Relaxed structures: P63/mmc C(0001) on P4/nmm Ta2Se(001)

15 cells of C(0001) on 7 of Ta2Se(001), with [1-210] along [120]; the film is strained by +2.6% and −1.3% in the plane and +0.2% along its normal. The learned potential PET-MAD placed the film on the substrate, for up to three pairs of terminations. DFT then relaxed up to 6 Å on each side of the interface, with the rest of the substrate held and the rest of the film rigid, and the same atoms of each slab alone.

The strained slab of P63/mmc C(0001) alone (C120), relaxed in r2SCAN+rVV10:
120
Lattice="3.3664 6.7328 0 -10.0992 3.3664 0 0 0 24" pbc="T T F"
C -1.941 0.731 6.925
C -3.218 1.331 6.925
C -0.751 1.552 6.926
C -5.753 2.525 6.927
C -3.285 2.753 6.926
C -0.817 2.975 6.926
C -7.034 3.118 6.926
C -4.565 3.349 6.928
C -2.094 3.574 6.928
C 0.375 3.794 6.926
C -9.572 4.319 6.928
C -7.102 4.54 6.926
C -4.634 4.772 6.925
C -2.164 4.997 6.926
C -8.381 5.138 6.928
C 0.304 5.217 6.928
C -5.915 5.366 6.928
C -3.445 5.594 6.926
C -0.973 5.817 6.928
C 1.492 6.041 6.927
C -8.446 6.561 6.925
C -5.98 6.788 6.927
C -3.509 7.017 6.926
C -1.039 7.239 6.926
C -7.258 7.385 6.926
C -4.79 7.609 6.928
C -2.318 7.835 6.928
C -7.329 8.807 6.926
C -4.86 9.032 6.925
C -6.139 9.629 6.927
C -1.913 0.792 10.334
C -4.453 1.991 10.333
C -1.982 2.215 10.333
C 0.484 2.443 10.333
C -5.729 2.59 10.332
C -3.262 2.811 10.333
C -0.795 3.04 10.333
C -8.27 3.789 10.332
C -5.799 4.012 10.333
C -3.328 4.235 10.333
C -9.548 4.387 10.334
C -0.864 4.463 10.334
C -7.078 4.607 10.332
C 1.607 4.685 10.332
C -4.607 4.831 10.333
C -2.141 5.061 10.333
C 0.327 5.282 10.333
C -7.143 6.029 10.333
C -4.677 6.254 10.333
C -2.208 6.484 10.333
C -8.423 6.627 10.333
C 0.263 6.705 10.332
C -5.954 6.852 10.332
C 2.731 6.927 10.331
C -3.488 7.079 10.332
C -1.016 7.301 10.333
C -6.023 8.273 10.334
C -3.555 8.504 10.335
C -7.301 8.871 10.334
C -4.836 9.099 10.332
C -1.912 0.742 13.742
C -3.19 1.34 13.741
C -0.721 1.564 13.741
C -5.727 2.537 13.742
C -3.259 2.762 13.742
C -0.79 2.986 13.742
C -7.005 3.135 13.741
C -4.537 3.36 13.741
C -2.068 3.584 13.741
C 0.401 3.808 13.741
C -9.543 4.333 13.742
C -7.074 4.557 13.742
C -4.605 4.782 13.742
C -2.136 5.006 13.742
C -8.352 5.155 13.741
C 0.332 5.23 13.742
C -5.883 5.379 13.741
C -3.414 5.604 13.741
C -0.946 5.828 13.741
C 1.523 6.053 13.741
C -8.421 6.577 13.742
C -5.952 6.801 13.742
C -3.483 7.026 13.742
C -1.014 7.25 13.742
C -7.23 7.399 13.741
C -4.761 7.624 13.741
C -2.292 7.848 13.741
C -7.298 8.821 13.742
C -4.83 9.046 13.742
C -6.108 9.643 13.741
C -1.87 0.746 17.259
C -4.408 1.943 17.259
C -1.939 2.168 17.259
C 0.529 2.392 17.259
C -5.686 2.541 17.259
C -3.217 2.765 17.259
C -0.748 2.99 17.259
C -8.223 3.739 17.259
C -5.754 3.963 17.259
C -3.286 4.188 17.259
C -9.501 4.337 17.259
C -0.817 4.412 17.259
C -7.032 4.561 17.259
C 1.652 4.637 17.259
C -4.564 4.785 17.259
C -2.095 5.01 17.259
C 0.374 5.234 17.259
C -7.101 5.983 17.259
C -4.632 6.208 17.259
C -2.164 6.432 17.259
C -8.379 6.581 17.259
C 0.305 6.656 17.259
C -5.91 6.805 17.259
C 2.774 6.881 17.259
C -3.441 7.03 17.259
C -0.973 7.254 17.259
C -5.979 8.227 17.259
C -3.51 8.452 17.259
C -7.257 8.825 17.259
C -4.788 9.05 17.259
